Relaxed point defects in SnSrCa2Te4 (P4/mmm)

Each is one defect in a periodic cell, named by the atoms that it adds and removes. Nearby atoms may have rearranged, and its site needn't be the most stable one. Unless it was free, the lattice is the bulk crystal's, which may come from another functional.

One Te vacancy (Ca12Sn6Sr6Te23, charge +2), loosely relaxed in r2SCAN+rVV10:
47
Lattice="6.4385 -6.4385 6.4472 6.4385 -6.4385 -6.4472 6.4385 12.8769 0" pbc="T T T"
Sn 12.888 6.155 -6.24
Te 6.449 -6.43 -3.355
Ca 9.657 -6.443 -3.267
Te 9.596 -3.221 -3.294
Te 6.433 -0.003 -3.349
Te 12.868 -0.027 -3.297
Te 9.658 3.221 -3.262
Ca 9.656 0.011 -3.249
Ca 12.87 3.204 -3.246
Ca 9.665 6.43 -3.249
Ca 6.438 -3.219 -3.091
Te 9.72 -6.442 -0.026
Sr 3.223 -3.219 -0.041
Te 6.443 -3.224 -0.045
Sr 9.661 -3.225 -0.041
Te 12.872 -3.209 -0.012
Sr 16.095 -3.222 -0.037
Te 3.167 -0.003 -0.026
Te 9.643 -0.004 -0.01
Te 16.087 0.018 -0.01
Sr 3.266 3.202 -0.041
Te 6.439 3.22 -0.017
Sr 9.661 3.215 -0.038
Te 12.882 3.203 -0.02
Sr 16.054 3.23 -0.041
Te 3.243 6.417 -0.009
Te 9.686 6.435 -0.009
Te 6.446 9.63 -0.013
Sn 12.876 -6.168 0.218
Sn 6.503 0.017 0.23
Sn 12.828 6.409 0.235
Sn 12.908 0.095 0.273
Sn 6.425 6.326 0.273
Ca 6.439 -3.213 2.989
Te 6.44 -6.39 3.129
Te 6.441 -0.036 3.126
Te 9.718 -9.653 3.154
Ca 9.662 -6.432 3.182
Te 3.275 -3.221 3.216
Te 9.604 -3.214 3.217
Ca 12.885 -3.201 3.201
Ca 9.667 0.015 3.193
Te 12.888 0.036 3.154
Ca 6.444 3.207 3.182
Te 9.66 3.222 3.192
Ca 12.875 3.237 3.179
Ca 9.651 6.428 3.194

One Te vacancy (Ca12Sn6Sr6Te23, charge -2), loosely relaxed in r2SCAN+rVV10:
47
Lattice="6.4385 -6.4385 6.4472 6.4385 -6.4385 -6.4472 6.4385 12.8769 0" pbc="T T T"
Ca 9.689 -6.429 -3.199
Ca 12.873 -3.259 -3.184
Ca 6.428 -3.163 -3.219
Te 9.651 -3.21 -3.241
Te 6.453 0.038 -3.174
Ca 9.628 0.01 -3.239
Ca 6.448 3.21 -3.22
Ca 12.87 3.236 -3.204
Te 16.06 3.233 -3.231
Te 9.662 3.251 -3.209
Ca 9.669 6.467 -3.18
Te 6.455 -6.441 -3.127
Te 12.866 -0.011 -3.128
Sn 12.64 -11.49 -0.411
Sn 12.916 -0.096 -0.195
Sn 6.352 6.538 -0.197
Sn 6.511 -6.455 -0.137
Sr 9.61 -9.587 0.012
Sn 12.894 -8.854 -0.038
Te 9.589 -6.405 0.002
Sr 3.215 -3.198 0.004
Te 6.449 -3.188 -0.038
Sr 9.686 -3.204 -0.017
Sr 16.111 -3.208 0.016
Te 12.895 -3.108 0.002
Te 3.333 0.01 0.003
Te 9.782 0.023 -0.004
Sn 6.388 0.052 -0.022
Te 16.198 0.065 -0.01
Sr 3.23 3.215 -0.025
Te 6.452 3.187 0.023
Sr 9.654 3.248 0.019
Te 12.855 3.31 0.041
Te 3.292 6.451 -0.002
Te 9.656 6.463 0.005
Te 6.439 9.586 0.023
Ca 6.451 -3.12 3.116
Te 9.636 -9.638 3.235
Ca 9.729 -6.412 3.222
Te 9.691 -3.201 3.197
Te 9.659 3.248 3.24
Ca 9.638 6.468 3.208
Te 6.435 -0.011 3.298
Ca 9.626 0.009 3.259
Te 12.869 0.029 3.31
Ca 12.87 3.23 3.297
Te 6.452 -6.365 3.422

One Te vacancy (Ca12Sn6Sr6Te23, charge -1, atomic moments summing to 0.5 μB), relaxed in r2SCAN+rVV10:
47
Lattice="6.4385 -6.4385 6.4472 6.4385 -6.4385 -6.4472 6.4385 12.8769 0" pbc="T T T"
Ca 9.657 -6.473 -3.187
Ca 6.457 -3.189 -3.235
Te 9.644 -3.247 -3.224
Ca 9.663 0.003 -3.206
Ca 6.439 3.236 -3.182
Te 9.649 3.235 -3.196
Ca 12.853 3.214 -3.221
Ca 9.679 6.449 -3.191
Te 12.89 6.411 -3.153
Ca 12.874 -3.269 -3.12
Te 6.462 0.048 -3.11
Te 12.872 -0.041 -3.114
Sn 12.678 -11.38 -0.407
Sn 12.817 -8.444 -0.338
Sn 6.488 -6.451 -0.202
Sn 12.9 -0.076 -0.19
Sn 6.391 6.572 -0.186
Te 6.459 -3.192 -0.121
Sn 6.382 0.068 -0.14
Sr 15.99 3.271 -0.052
Te 9.642 -6.443 0.021
Sr 3.211 -3.189 -0.04
Sr 9.708 -3.223 0.006
Sr 16.121 -3.197 0.03
Te 12.909 -3.097 0.045
Te 3.332 0.034 0.017
Te 9.788 0.01 0.023
Te 16.251 0.095 -0.014
Sr 3.21 3.241 0.011
Sr 9.63 3.243 0.03
Te 12.83 3.327 0.038
Te 3.33 6.453 0.026
Te 9.696 6.467 -0.001
Te 6.446 9.603 0.003
Te 6.423 3.173 0.07
Ca 6.396 -3.237 2.958
Te 9.694 -9.642 3.171
Ca 9.707 -6.422 3.242
Te 9.645 -3.226 3.23
Ca 9.646 6.445 3.213
Te 9.599 9.64 3.167
Ca 9.65 -0.015 3.287
Te 12.879 0.028 3.322
Te 9.644 3.217 3.253
Ca 12.871 3.226 3.289
Te 6.463 -6.358 3.481
Te 6.429 -0.173 3.648

One Te vacancy (Ca12Sn6Sr6Te23, charge -3, atomic moments summing to 0.6 μB), loosely relaxed in r2SCAN+rVV10:
47
Lattice="6.4385 -6.4385 6.4472 6.4385 -6.4385 -6.4472 6.4385 12.8769 0" pbc="T T T"
Ca 9.69 -6.42 -3.193
Ca 6.441 -3.167 -3.246
Te 9.678 -3.197 -3.211
Ca 12.876 -3.246 -3.189
Te 6.44 0.044 -3.231
Ca 9.607 0.013 -3.237
Ca 6.439 3.208 -3.224
Te 9.657 3.249 -3.214
Te 16.061 3.235 -3.23
Ca 12.873 3.253 -3.21
Ca 9.677 6.467 -3.191
Te 6.449 -6.447 -3.133
Te 12.875 0.004 -3.132
Sn 12.85 -11.744 -0.243
Sn 12.937 -0.048 -0.194
Sn 6.357 6.567 -0.201
Sn 6.524 -6.413 -0.095
Sr 9.673 -9.609 0.004
Sn 12.883 -9.056 -0.013
Te 9.581 -6.396 -0.006
Sr 3.215 -3.189 0.004
Te 6.447 -3.171 -0.015
Sr 9.678 -3.194 0.003
Sr 16.098 -3.202 0.014
Te 12.893 -3.071 0.004
Te 3.253 0.033 -0.003
Te 9.702 0.034 -0.001
Te 16.103 0.043 -0.002
Sn 6.389 0.066 -0.02
Sr 3.213 3.245 0
Te 6.448 3.207 0.012
Sr 9.659 3.258 0.015
Te 12.877 3.33 0.023
Te 3.3 6.47 -0.003
Te 9.651 6.473 0.004
Te 6.432 9.617 0.013
Ca 9.702 -6.412 3.198
Ca 6.442 -3.153 3.22
Te 9.691 -3.192 3.21
Te 6.428 0.031 3.206
Te 16.072 3.234 3.234
Te 9.663 3.252 3.239
Ca 9.675 6.47 3.222
Te 6.452 -6.397 3.29
Ca 9.603 0.015 3.255
Te 12.863 0.039 3.301
Ca 12.879 3.27 3.271

One Sr vacancy (Ca12Sn6Sr5Te24, charge -2), relaxed in r2SCAN+rVV10:
47
Lattice="6.4385 -6.4385 6.4472 6.4385 -6.4385 -6.4472 6.4385 12.8769 0" pbc="T T T"
Sn 6.53 -6.346 -6.231
Te 6.439 -6.44 -3.317
Ca 9.665 -6.369 -3.282
Ca 6.508 -3.211 -3.292
Te 9.661 -3.219 -3.298
Ca 9.655 -0.065 -3.28
Te 6.45 -0.007 -3.318
Te 12.879 0.012 -3.322
Te 9.656 3.218 -3.255
Ca 12.883 3.221 -3.269
Ca 9.659 6.444 -3.256
Sr 9.711 -9.667 -0.032
Te 12.975 -9.651 -0.02
Te 9.651 -6.454 -0.002
Sr 16.103 -3.293 -0.032
Te 6.434 -3.23 -0.014
Sr 9.662 -3.219 -0.027
Te 12.892 -3.212 -0.016
Sr 3.222 -3.148 -0.033
Te 9.677 0.011 0
Te 16.122 -0.025 -0.013
Te 3.24 0.113 0
Te 6.345 3.211 -0.018
Sr 9.611 3.228 -0.032
Te 12.882 3.22 -0.031
Te 3.212 6.317 -0.003
Te 9.645 6.462 -0.017
Te 6.443 9.656 -0.028
Sn 12.969 -6.562 0.241
Sn 6.458 -6.402 0.217
Sn 12.861 -0.047 0.217
Sn 6.355 0.107 0.234
Sn 6.352 6.328 0.221
Te 6.436 0.02 3.145
Te 12.891 0.014 3.124
Te 12.871 6.434 3.116
Te 9.67 -9.647 3.19
Ca 9.665 -6.365 3.241
Te 3.231 -3.208 3.194
Ca 6.507 -3.215 3.226
Ca 12.814 -3.22 3.226
Ca 9.664 -0.065 3.24
Ca 6.374 3.227 3.154
Te 9.654 3.215 3.193
Ca 12.882 3.223 3.181
Ca 9.66 6.442 3.19
Te 9.659 -3.212 3.253

One Ca vacancy (Ca11Sn6Sr6Te24, charge -2), relaxed in r2SCAN+rVV10:
47
Lattice="6.4385 -6.4385 6.4472 6.4385 -6.4385 -6.4472 6.4385 12.8769 0" pbc="T T T"
Sn 6.445 -6.311 -6.128
Te 9.744 -3.218 -3.268
Ca 9.602 -0.052 -3.259
Te 12.878 -0.024 -3.336
Te 6.431 0.122 -3.292
Te 9.658 3.22 -3.271
Ca 12.877 3.186 -3.292
Te 12.879 6.32 -3.289
Ca 9.708 6.492 -3.258
Ca 9.621 -6.396 -3.246
Te 12.878 -9.656 -0.055
Sr 3.242 -3.223 -0.08
Sr 9.637 -3.215 -0.082
Te 6.446 3.185 -0.056
Sr 9.658 3.217 -0.06
Te 12.87 3.219 -0.058
Sr 9.68 -9.654 -0.006
Te 9.66 -6.43 -0.003
Te 6.441 -3.224 0.044
Te 12.885 -3.2 -0.042
Sr 16.096 -3.221 -0.039
Te 3.216 -0.003 -0.002
Te 9.663 0.003 -0.013
Te 16.097 -0.003 -0.021
Sr 3.199 3.216 -0.008
Te 9.657 6.431 -0.013
Te 6.43 9.607 -0.041
Sn 6.444 -6.304 0.213
Sn 6.427 -0.083 0.218
Sn 12.877 0.019 0.213
Sn 6.431 6.453 0.212
Sn 12.863 -6.508 0.326
Te 6.435 -6.432 3.117
Te 6.443 -0.009 3.123
Te 12.871 0.023 3.115
Ca 9.694 -6.481 3.201
Ca 6.437 -3.224 3.204
Te 9.673 -3.214 3.185
Ca 12.877 -3.19 3.156
Ca 9.647 -0.019 3.186
Ca 6.432 3.196 3.165
Te 9.658 3.22 3.178
Ca 12.882 3.24 3.163
Te 16.007 3.222 3.184
Ca 9.669 6.458 3.186
Te 9.642 9.653 3.184
Te 9.66 0 6.426

One Sn vacancy (Ca12Sn5Sr6Te24, charge -2), loosely relaxed in r2SCAN+rVV10:
47
Lattice="6.4385 -6.4385 6.4472 6.4385 -6.4385 -6.4472 6.4385 12.8769 0" pbc="T T T"
Ca 9.619 -6.443 -3.259
Ca 9.696 6.439 -3.259
Ca 6.435 -3.257 -3.241
Te 9.66 -3.215 -3.229
Te 6.429 -0.01 -3.236
Ca 9.658 -0.003 -3.205
Te 12.882 0.006 -3.246
Te 9.652 3.21 -3.227
Ca 12.878 3.251 -3.244
Te 12.878 6.435 -3.247
Sr 9.671 -9.666 -0.004
Te 12.88 -9.531 -0.005
Sn 12.88 -6.534 0.004
Sn 6.439 -6.441 -0.004
Te 9.679 -6.43 -0.004
Te 6.429 -3.248 -0.004
Sr 9.65 -3.204 -0.004
Sr 16.108 -3.192 -0.004
Te 12.876 -3.125 -0.004
Te 3.294 -0.015 -0.002
Sn 6.354 0.019 -0.004
Te 9.656 0 -0.004
Sn 12.961 -0.022 0.027
Te 16.02 0.01 -0.004
Te 6.44 3.122 -0.004
Sr 3.209 3.188 -0.004
Sr 9.665 3.2 -0.004
Te 12.885 3.244 -0.007
Te 9.637 6.424 -0.004
Sn 6.435 6.53 0.016
Te 6.436 9.525 -0.004
Sr 9.641 9.661 -0.003
Ca 6.434 -3.254 3.232
Te 9.66 -3.216 3.222
Ca 12.875 -3.221 3.218
Te 6.429 -0.008 3.222
Ca 9.654 -0.003 3.195
Te 12.882 0.005 3.212
Ca 6.437 3.218 3.218
Te 9.653 3.209 3.218
Te 16.094 3.218 3.219
Ca 12.877 3.253 3.23
Te 12.873 6.438 3.237
Te 9.656 9.657 3.219
Ca 9.615 -6.442 3.251
Ca 9.694 6.438 3.25
Te 9.657 -0.001 6.444

One interstitial Te atom (Ca12Sn6Sr6Te25, charge -2), loosely relaxed in r2SCAN+rVV10:
49
Lattice="6.4385 -6.4385 6.4472 6.4385 -6.4385 -6.4472 6.4385 12.8769 0" pbc="T T T"
Te 7.115 -5.5 -5.469
Ca 9.456 -6.392 -3.417
Ca 6.448 -3.305 -3.294
Te 6.534 -0.015 -3.282
Te 9.663 -9.586 -3.185
Te 3.228 -3.211 -3.188
Te 9.71 -3.161 -3.217
Ca 12.909 -3.115 -3.205
Ca 9.709 0.015 -3.225
Ca 6.465 3.233 -3.186
Te 9.684 3.234 -3.144
Ca 12.911 3.261 -3.052
Ca 9.681 6.454 -3.095
Te 12.927 0.067 -3.048
Te 12.785 6.367 -2.578
Sn 12.797 -6.127 -0.403
Sn 6.596 -0.061 -0.379
Te 3.75 -0.142 -0.196
Te 12.843 -8.917 -0.148
Sn 12.839 0.068 -0.124
Sn 6.386 6.198 -0.116
Sr 9.746 -9.61 0.038
Te 9.651 -6.386 -0.039
Sr 3.296 -3.267 0.041
Te 6.499 -3.234 0.021
Sr 9.694 -3.21 0.006
Te 12.928 -2.905 0.045
Te 9.834 0.004 0.026
Sr 3.083 3.049 -0.011
Te 6.448 3.04 0.002
Te 3.252 6.406 -0.005
Sr 16.185 -3.23 0.088
Te 15.96 0.045 0.079
Sr 9.698 3.204 0.087
Te 9.637 6.391 0.124
Te 12.928 3.275 0.196
Sn 12.835 6.372 0.218
Te 6.544 9.143 0.231
Te 6.432 0.177 3.131
Ca 9.762 -6.407 3.175
Te 6.521 -6.179 3.24
Te 9.71 -3.163 3.227
Ca 6.461 -3.004 3.224
Ca 9.688 0.04 3.267
Te 9.715 3.29 3.312
Ca 9.698 6.527 3.288
Te 12.902 0.025 3.411
Ca 12.92 3.286 3.402
Sn 12.305 5.654 5.839

One interstitial Te atom (Ca12Sn6Sr6Te25, charge -1, atomic moments summing to 0.6 μB), loosely relaxed in r2SCAN+rVV10:
49
Lattice="6.4385 -6.4385 6.4472 6.4385 -6.4385 -6.4472 6.4385 12.8769 0" pbc="T T T"
Te 7.248 -5.86 -5.246
Ca 9.621 -6.402 -3.271
Ca 6.469 -3.294 -3.313
Te 6.558 -0.009 -3.312
Te 9.669 -9.6 -3.195
Te 3.24 -3.206 -3.199
Te 9.711 -3.162 -3.197
Ca 12.907 -3.127 -3.193
Ca 9.735 0.025 -3.228
Ca 6.455 3.229 -3.211
Te 9.685 3.256 -3.161
Te 12.931 0.091 -3.071
Ca 12.909 3.311 -3.104
Ca 9.644 6.475 -3.098
Te 12.771 6.46 -2.511
Sn 6.643 0.003 -0.419
Sn 12.861 -6.269 -0.323
Te 3.79 -0.061 -0.205
Sn 12.828 0.066 -0.154
Sn 6.394 6.218 -0.169
Te 12.821 -9.14 -0.117
Sr 9.676 -9.585 0.029
Te 9.659 -6.374 -0.005
Sr 3.253 -3.183 0.03
Te 6.473 -3.177 0.015
Sr 9.67 -3.181 0.023
Te 12.893 -2.96 0.022
Te 9.834 0.041 0.025
Sr 3.102 3.077 0.026
Te 6.446 3.105 -0.003
Te 3.243 6.403 -0.004
Sr 16.111 -3.234 0.07
Te 15.945 0.055 0.085
Sr 9.686 3.257 0.072
Te 12.896 3.323 0.125
Te 9.614 6.456 0.118
Te 6.48 9.23 0.139
Sn 6.411 -6.355 0.275
Ca 9.788 -6.408 3.183
Te 6.527 -6.305 3.185
Te 9.691 -3.172 3.242
Ca 6.464 -3.05 3.217
Te 6.449 0.138 3.201
Ca 9.673 0.033 3.267
Ca 12.92 3.232 3.299
Te 9.714 3.285 3.296
Ca 9.679 6.509 3.271
Te 12.883 0.003 3.368
Sn 12.264 5.659 5.836

One interstitial Sr atom (Ca12Sn6Sr7Te24, charge +2), relaxed in r2SCAN+rVV10:
49
Lattice="6.4385 -6.4385 6.4472 6.4385 -6.4385 -6.4472 6.4385 12.8769 0" pbc="T T T"
Sr 7.545 -5.205 -5.253
Te 9.524 -3.307 -3.335
Ca 9.639 0.045 -3.258
Te 12.824 -0.041 -3.318
Te 6.435 0.17 -3.267
Te 9.666 3.258 -3.261
Ca 12.853 3.196 -3.226
Te 16.07 3.206 -3.205
Ca 9.634 6.462 -3.163
Ca 9.892 -6.559 -2.98
Ca 6.281 -2.898 -2.963
Te 12.8 6.42 -2.827
Sr 3.421 3.41 -0.165
Te 12.895 -9.151 -0.074
Sr 9.627 -3.191 -0.076
Te 12.828 -3.03 -0.055
Te 6.366 9.344 -0.139
Sr 9.731 -9.627 0.028
Te 16.108 -6.363 0.012
Sr 3.18 -3.169 0.03
Sr 16.018 -3.208 -0.033
Te 3.628 0.015 -0.034
Te 9.828 0.023 -0.031
Te 16.16 -0.004 -0.014
Te 6.552 3.17 -0.012
Sr 9.753 3.257 -0.034
Te 12.957 3.258 -0.04
Te 9.635 6.472 0.034
Te 9.658 -6.399 0.099
Te 6.416 -3.195 0.108
Sn 12.923 6.31 0.063
Sn 12.871 -0.026 0.23
Sn 6.51 6.162 0.231
Sn 12.972 -6.191 0.273
Sn 6.652 -0.078 0.288
Te 9.649 -3.187 3.143
Te 12.893 0.031 3.119
Ca 12.846 3.17 3.11
Te 9.617 -9.617 3.244
Ca 12.89 -3.124 3.166
Te 6.544 0.006 3.18
Ca 9.716 0.043 3.197
Ca 6.437 3.216 3.184
Te 9.641 3.242 3.191
Ca 9.573 6.436 3.198
Ca 9.655 -6.379 3.254
Ca 6.447 -3.186 3.253
Te 12.807 6.399 3.255
Sn 12.511 5.669 5.936

One interstitial Sr atom (Ca12Sn6Sr7Te24, charge +1, atomic moments summing to 0.5 μB), loosely relaxed in r2SCAN+rVV10:
49
Lattice="6.4385 -6.4385 6.4472 6.4385 -6.4385 -6.4472 6.4385 12.8769 0" pbc="T T T"
Te 9.728 0.006 -6.376
Sr 6.841 -5.88 -6.069
Te 9.703 -9.597 -3.202
Te 3.257 -3.172 -3.21
Te 9.675 -3.177 -3.207
Ca 12.88 -3.169 -3.18
Ca 9.706 0.044 -3.174
Te 12.89 0.028 -3.211
Te 6.515 0.095 -3.219
Ca 6.483 3.277 -3.175
Te 9.707 3.271 -3.206
Ca 12.919 3.264 -3.171
Ca 9.72 6.474 -3.161
Ca 9.772 -6.384 -3.134
Ca 6.476 -3.073 -3.117
Te 6.503 -6.36 -3.03
Sr 9.724 -9.56 0.01
Te 12.951 -9.263 0.041
Sr 3.263 -3.183 0.013
Sr 9.651 -3.163 0.033
Te 3.48 0.025 0.048
Sr 3.342 3.278 0.016
Sr 9.738 3.255 0.005
Te 12.945 3.289 -0.007
Te 9.708 6.469 0.015
Te 9.752 -6.363 0.062
Sn 6.504 -6.33 0.057
Sr 16.01 -3.296 0.054
Te 6.459 -3.174 0.06
Te 12.849 -3.044 0.057
Te 9.739 0.038 0.053
Te 16.017 0.077 0.054
Te 6.529 3.125 0.053
Te 6.511 9.291 0.132
Sn 12.929 -6.214 0.315
Sn 12.818 0.041 0.291
Sn 6.6 0.088 0.319
Sn 6.45 6.274 0.33
Te 6.637 -6.141 3.126
Ca 12.967 3.083 3.072
Ca 9.579 6.534 3.126
Te 12.938 0.008 3.218
Te 6.512 0.1 3.227
Te 9.599 3.179 3.193
Ca 9.794 -6.368 3.263
Te 9.72 -3.157 3.259
Ca 6.496 -3.023 3.254
Ca 9.719 0.02 3.271
Sn 11.743 5.083 5.098

One interstitial Ca atom (Ca13Sn6Sr6Te24, charge +2), relaxed in r2SCAN+rVV10:
49
Lattice="6.4385 -6.4385 6.4472 6.4385 -6.4385 -6.4472 6.4385 12.8769 0" pbc="T T T"
Ca 7.658 -5.181 -5.153
Te 9.513 -3.331 -3.344
Ca 9.636 0.041 -3.264
Te 12.825 -0.041 -3.333
Te 6.429 0.147 -3.266
Te 9.668 3.252 -3.263
Ca 12.861 3.186 -3.227
Te 16.087 3.184 -3.198
Ca 9.638 6.458 -3.189
Ca 9.892 -6.591 -2.985
Ca 6.266 -2.93 -2.989
Te 12.832 6.413 -2.899
Sr 3.41 3.401 -0.176
Sr 9.636 -3.206 -0.084
Te 12.836 -3.091 -0.054
Te 6.381 9.535 -0.099
Sr 9.717 -9.645 0.035
Te 12.909 -9.305 -0.03
Te 16.107 -6.362 0.005
Sr 3.195 -3.181 0.035
Sr 16.039 -3.194 -0.037
Te 3.547 0.02 -0.015
Te 9.789 0.013 -0.033
Te 16.117 -0.001 -0.036
Te 6.545 3.229 -0.017
Sr 9.745 3.254 -0.039
Te 12.946 3.261 -0.036
Sn 12.923 6.317 0.011
Te 9.649 6.47 0.012
Te 9.665 -6.422 0.096
Te 6.428 -3.166 0.095
Sn 12.836 -0.057 0.22
Sn 6.5 6.234 0.216
Sn 12.963 -6.276 0.275
Sn 6.611 -0.071 0.29
Te 9.652 -3.199 3.135
Te 12.89 0.027 3.115
Ca 12.844 3.184 3.14
Ca 6.454 -3.207 3.249
Ca 12.894 -3.14 3.165
Te 6.54 -0.009 3.189
Ca 9.712 0.033 3.193
Ca 6.438 3.21 3.178
Te 9.643 3.231 3.187
Ca 9.577 6.421 3.185
Ca 9.647 -6.389 3.252
Te 16.046 3.255 3.253
Te 12.806 6.4 3.256
Sn 12.521 5.898 5.986

One interstitial Sn atom (Ca12Sn7Sr6Te24, charge +4), loosely relaxed in r2SCAN+rVV10:
49
Lattice="6.4385 -6.4385 6.4472 6.4385 -6.4385 -6.4472 6.4385 12.8769 0" pbc="T T T"
Te 9.632 0.036 -6.414
Sn 7.345 -5.632 -5.668
Ca 9.683 0.044 -3.252
Te 12.872 -0.005 -3.288
Te 9.736 3.293 -3.26
Te 3.266 -3.174 -3.218
Te 9.667 -3.209 -3.224
Te 6.473 0.136 -3.204
Ca 12.912 3.211 -3.249
Ca 9.686 6.48 -3.232
Ca 9.826 -6.41 -3.053
Te 6.546 -6.338 -3.092
Ca 6.472 -3.046 -3.088
Te 15.763 -0.046 -0.115
Te 9.623 6.498 -0.061
Te 6.363 9.514 -0.103
Sr 9.732 -9.664 0.007
Te 12.839 -3.3 -0.004
Sr 15.977 -3.279 -0.017
Sr 3.199 -3.179 0.001
Sr 9.666 -3.24 0.009
Te 9.696 0.025 0.007
Sr 3.386 3.334 -0.01
Te 6.544 3.292 0.006
Sr 9.716 3.292 -0.03
Te 12.935 3.261 -0.039
Te 12.995 -9.456 0.112
Te 9.616 -6.456 0.097
Sn 6.499 -6.42 0.082
Te 6.44 -3.235 0.098
Te 3.591 0.075 0.08
Sn 12.703 0.261 0.311
Sn 6.457 6.24 0.275
Sn 12.969 -6.232 0.364
Sn 6.651 -0.212 0.375
Te 12.923 0.034 3.136
Ca 12.927 3.189 3.126
Ca 9.574 6.474 3.078
Ca 9.726 -6.388 3.231
Te 3.253 -3.177 3.227
Te 9.668 -3.188 3.237
Ca 12.918 -3.155 3.202
Te 6.55 0.03 3.21
Ca 6.482 3.252 3.221
Te 9.727 3.266 3.204
Te 12.853 6.444 3.191
Ca 6.481 -3.167 3.276
Ca 9.731 0.039 3.279
Sn 12.047 5.713 5.782

One interstitial Sn atom (Ca12Sn7Sr6Te24, charge +2), loosely relaxed in r2SCAN+rVV10:
49
Lattice="6.4385 -6.4385 6.4472 6.4385 -6.4385 -6.4472 6.4385 12.8769 0" pbc="T T T"
Sn 7.387 -5.391 -5.407
Te 9.657 -3.219 -3.265
Te 12.843 -0.015 -3.293
Te 6.445 0.073 -3.277
Te 9.66 -9.65 -3.222
Te 3.234 -3.204 -3.224
Ca 9.651 0.034 -3.248
Ca 12.888 3.207 -3.184
Te 9.691 3.259 -3.235
Ca 9.678 6.459 -3.159
Ca 9.766 -6.448 -3.103
Ca 6.432 -3.098 -3.121
Te 6.493 -6.411 -2.795
Te 12.941 -9.27 -0.07
Sr 3.35 3.351 -0.068
Te 6.407 9.502 -0.05
Sr 9.723 -9.605 0.002
Te 16.089 -6.378 0.011
Sr 3.232 -3.184 0.004
Sr 9.644 -3.198 -0.042
Sr 16.05 -3.213 -0.006
Te 6.444 -3.132 0.041
Te 12.855 -3.087 -0.012
Te 3.499 0.05 -0.04
Te 9.761 0.033 0.002
Te 16.1 0.02 -0.009
Te 6.524 3.238 0.012
Te 12.94 3.23 -0.008
Sr 9.732 3.265 -0.009
Te 9.62 6.476 0.023
Te 9.653 -6.405 0.057
Sn 12.873 6.317 0.088
Sn 12.931 -6.215 0.274
Sn 6.596 -0.022 0.307
Sn 12.792 -0.049 0.271
Sn 6.449 6.247 0.255
Ca 12.884 3.146 3.15
Ca 9.693 -6.412 3.197
Ca 6.457 -3.179 3.186
Te 9.665 -3.209 3.185
Ca 12.899 -3.186 3.206
Te 6.498 0 3.178
Ca 9.695 0.024 3.228
Te 12.904 -0.006 3.157
Ca 6.46 3.22 3.208
Te 9.672 3.241 3.22
Ca 9.575 6.448 3.175
Te 12.812 6.372 3.157
Sn 12.404 5.796 5.859

One interstitial Sn atom (Ca12Sn7Sr6Te24, charge +3, atomic moments summing to 0.6 μB), loosely relaxed in r2SCAN+rVV10:
49
Lattice="6.4385 -6.4385 6.4472 6.4385 -6.4385 -6.4472 6.4385 12.8769 0" pbc="T T T"
Te 9.651 0.032 -6.413
Sn 7.279 -5.583 -5.611
Te 12.871 0.006 -3.295
Te 3.265 -3.176 -3.219
Te 9.68 -3.194 -3.235
Ca 9.684 0.048 -3.237
Te 6.474 0.126 -3.232
Ca 12.915 3.219 -3.214
Ca 6.479 3.281 -3.218
Te 9.725 3.289 -3.239
Ca 9.692 6.481 -3.197
Ca 9.82 -6.406 -3.083
Ca 6.472 -3.043 -3.099
Te 6.561 -6.317 -2.983
Te 15.907 -0.005 -0.056
Te 6.385 9.463 -0.071
Sr 9.718 -9.63 0.004
Sn 6.462 -6.462 0.048
Sr 16.003 -3.258 0.003
Sr 3.213 -3.191 0.002
Sr 9.639 -3.213 -0.002
Te 12.835 -3.175 0.01
Te 9.686 0.027 0.017
Te 3.49 0.065 0.045
Te 6.534 3.216 0.029
Te 12.939 3.219 -0.03
Sr 3.371 3.33 -0.017
Sr 9.73 3.27 -0.008
Te 9.631 6.481 -0.031
Te 12.981 -9.393 0.054
Te 9.67 -6.426 0.069
Te 6.431 -3.184 0.069
Sn 12.927 -6.202 0.336
Sn 12.737 0.034 0.286
Sn 6.429 6.219 0.275
Sn 6.614 -0.058 0.361
Ca 12.919 3.16 3.118
Te 12.832 6.403 3.093
Ca 9.578 6.472 3.111
Ca 9.718 -6.393 3.21
Te 3.253 -3.179 3.225
Ca 6.478 -3.171 3.224
Te 9.675 -3.193 3.233
Te 6.544 0.02 3.217
Te 12.925 0.018 3.154
Ca 6.481 3.247 3.231
Te 9.709 3.261 3.227
Ca 9.726 0.037 3.262
Sn 12.154 5.688 5.737

One interstitial Sn atom (Ca12Sn7Sr6Te24, charge +1, atomic moments summing to 0.5 μB), loosely relaxed in r2SCAN+rVV10:
49
Lattice="6.4385 -6.4385 6.4472 6.4385 -6.4385 -6.4472 6.4385 12.8769 0" pbc="T T T"
Te 9.688 0.036 -6.401
Sn 7.209 -5.522 -5.608
Te 6.477 0.059 -3.278
Ca 9.731 -6.413 -3.167
Te 3.251 -3.187 -3.223
Te 9.687 -3.193 -3.22
Ca 12.91 -3.212 -3.198
Ca 6.474 -3.139 -3.186
Ca 9.687 0.032 -3.213
Te 12.897 -0.026 -3.232
Ca 12.905 3.182 -3.18
Ca 6.469 3.265 -3.205
Te 9.691 3.255 -3.216
Ca 9.663 6.47 -3.172
Te 6.47 -6.444 -2.953
Te 12.912 -9.242 -0.076
Sr 9.699 -9.607 -0.002
Sn 6.489 -6.397 0.028
Te 9.698 -6.394 0.016
Sr 3.24 -3.205 0
Te 6.453 -3.188 0
Sr 9.654 -3.194 0.004
Sr 16.088 -3.211 0.012
Te 12.873 -3.066 0.03
Te 3.466 0.015 -0.033
Te 9.693 0.03 0.039
Te 15.92 0.051 0.048
Te 6.512 3.137 0.042
Sr 3.295 3.287 -0.002
Sr 9.728 3.257 0.007
Te 12.921 3.254 0.01
Te 9.671 6.459 0.024
Te 6.466 9.31 0.047
Sn 12.947 -6.177 0.276
Sn 12.798 0.044 0.319
Sn 6.593 0.06 0.279
Sn 6.478 6.252 0.321
Te 6.47 -6.385 3.011
Ca 9.717 -6.402 3.188
Te 3.242 -3.195 3.222
Ca 6.466 -3.156 3.169
Te 9.688 -3.19 3.232
Te 6.49 0.021 3.167
Te 12.892 0.042 3.216
Te 9.689 3.249 3.234
Ca 12.899 3.216 3.19
Ca 9.645 6.462 3.194
Ca 9.693 0.028 3.266
Sn 12.199 5.618 5.681
